Relaxed point defects in Na2SrV4O12 (P4/nbm)

Each is one defect in a periodic cell, named by the atoms that it adds and removes. Nearby atoms may have rearranged, and its site needn't be the most stable one. Unless it was free, the lattice is the bulk crystal's, which may come from another functional.

One Sr vacancy (Na12O72Sr5V24, net moment 2 μB), relaxed in r2SCAN:
113
Lattice="10.5603 0 0 0 10.5603 0 10.5603 10.5603 14.9088" pbc="T T T"
Na 0.07 0.07 0
Na 5.21 0.07 0
Na 0.07 5.21 0
Na 5.21 5.21 0
Sr 7.92 7.92 0
O 7.183 5.822 1.319
O 10.018 7.183 1.319
O 5.822 8.657 1.319
O 8.657 10.018 1.319
O 11.098 1.868 1.41
O 4.743 3.412 1.41
O 1.868 4.743 1.41
O 3.412 11.098 1.41
O 6.677 1.406 1.697
O 9.163 3.874 1.697
O 3.874 6.677 1.697
O 1.406 9.163 1.697
V 5.64 2.632 2.511
V 10.2 2.648 2.511
V 7.925 4.92 2.479
V 2.648 5.64 2.511
V 4.92 7.915 2.479
V 10.921 7.925 2.479
V 2.632 10.2 2.511
V 7.915 10.921 2.479
O 6.72 3.854 3.281
O 11.986 6.72 3.281
O 3.854 9.121 3.281
O 9.121 11.986 3.281
O 8.648 5.839 3.639
O 5.839 7.192 3.639
O 10.001 8.648 3.639
O 7.192 10.001 3.639
O 11.123 3.395 3.681
O 3.395 4.717 3.681
O 12.445 11.123 3.681
O 4.717 12.445 3.681
Sr 13.2 13.2 4.942
Na 5.303 5.277 4.968
Na 10.563 5.303 4.968
Sr 7.92 7.92 4.951
Na 5.277 10.537 4.968
Na 10.537 10.563 4.968
O 12.481 4.719 6.286
O 7.205 5.843 6.285
O 9.998 7.205 6.285
O 5.843 8.635 6.285
O 8.635 9.998 6.285
O 13.919 11.121 6.286
O 11.121 12.481 6.286
O 4.719 13.919 6.286
O 14.442 6.678 6.689
O 11.958 9.162 6.689
O 6.678 11.958 6.689
O 9.162 14.442 6.689
V 13.2 5.629 7.454
V 10.908 7.92 7.454
V 15.493 7.92 7.454
V 13.2 10.211 7.454
V 7.92 10.908 7.454
V 5.629 13.2 7.454
V 10.211 13.2 7.454
V 7.92 15.493 7.454
O 11.958 6.678 8.22
O 14.442 9.162 8.22
O 9.162 11.958 8.22
O 6.678 14.442 8.22
O 16.403 7.205 8.624
O 9.998 8.635 8.624
O 7.205 9.998 8.624
O 12.481 11.121 8.623
O 15.279 12.481 8.623
O 11.121 13.919 8.623
O 13.919 15.279 8.623
O 8.635 16.403 8.624
Na 10.563 10.537 9.941
Na 15.863 10.563 9.941
Na 10.537 15.837 9.941
Na 15.837 15.863 9.941
Sr 7.92 7.92 9.958
Sr 13.2 13.2 9.967
O 13.955 11.123 11.228
O 11.123 12.445 11.228
O 15.278 13.955 11.228
O 12.445 15.278 11.228
O 16.4 8.648 11.27
O 8.648 10.001 11.27
O 17.752 16.4 11.27
O 10.001 17.752 11.27
O 11.986 9.121 11.627
O 17.28 11.986 11.627
O 9.121 14.414 11.627
O 14.414 17.28 11.627
V 13.208 10.2 12.398
V 18.485 10.921 12.43
V 10.2 13.193 12.398
V 16.2 13.208 12.398
V 18.475 15.48 12.43
V 13.193 16.2 12.398
V 10.921 18.475 12.43
V 15.48 18.485 12.43
O 19.724 11.967 13.212
O 17.237 14.434 13.212
O 11.967 17.237 13.212
O 14.434 19.724 13.212
O 12.428 11.098 13.499
O 15.303 12.428 13.499
O 11.098 13.972 13.499
O 13.972 15.303 13.499
O 17.744 10.018 13.59
O 19.217 16.383 13.59
O 16.383 17.744 13.59
O 10.018 19.217 13.59
